Relaxed crystal structures

FeSb3 (R-3c), relaxed in PBE:
{"group": "R-3c", "cell": {"a": 6.277, "c": 16.293}, "sites": [["Fe", "6b", 0, 0, 0], ["Sb", "18e", 0.3183, 0, 0.25]]}

Fe7Sb (Im-3m), relaxed in r2SCAN:
{"group": "Im-3m", "cell": {"a": 5.912}, "sites": [["Sb", "2a", 0, 0, 0], ["Fe", "6b", 0, 0.5, 0.5], ["Fe", "8c", 0.25, 0.25, 0.25]]}

Fe3Sb (Pm-3m), relaxed in r2SCAN:
{"group": "Pm-3m", "cell": {"a": 3.852}, "sites": [["Sb", "1a", 0, 0, 0], ["Fe", "3c", 0, 0.5, 0.5]]}

Fe3Sb (I4/mmm), relaxed in r2SCAN:
{"group": "I4/mmm", "cell": {"a": 3.798, "c": 7.762}, "sites": [["Sb", "2a", 0, 0, 0], ["Fe", "2b", 0, 0, 0.5], ["Fe", "4d", 0, 0.5, 0.25]]}

Fe8Sb (R-3), relaxed in r2SCAN:
{"group": "R-3", "cell": {"a": 7.197, "c": 7.6}, "sites": [["Sb", "3a", 0, 0, 0], ["Fe", "6c", 0, 0, 0.3437], ["Fe", "18f", 0.3452, 0.0015, 0.1146]]}

Fe3Sb (P63/mmc), relaxed in PBE:
{"group": "P6_3/mmc", "cell": {"a": 5.51, "c": 4.341}, "sites": [["Fe", "6h", 0.8495, 0.699, 0.25], ["Sb", "2c", "1/3", "2/3", 0.25]]}
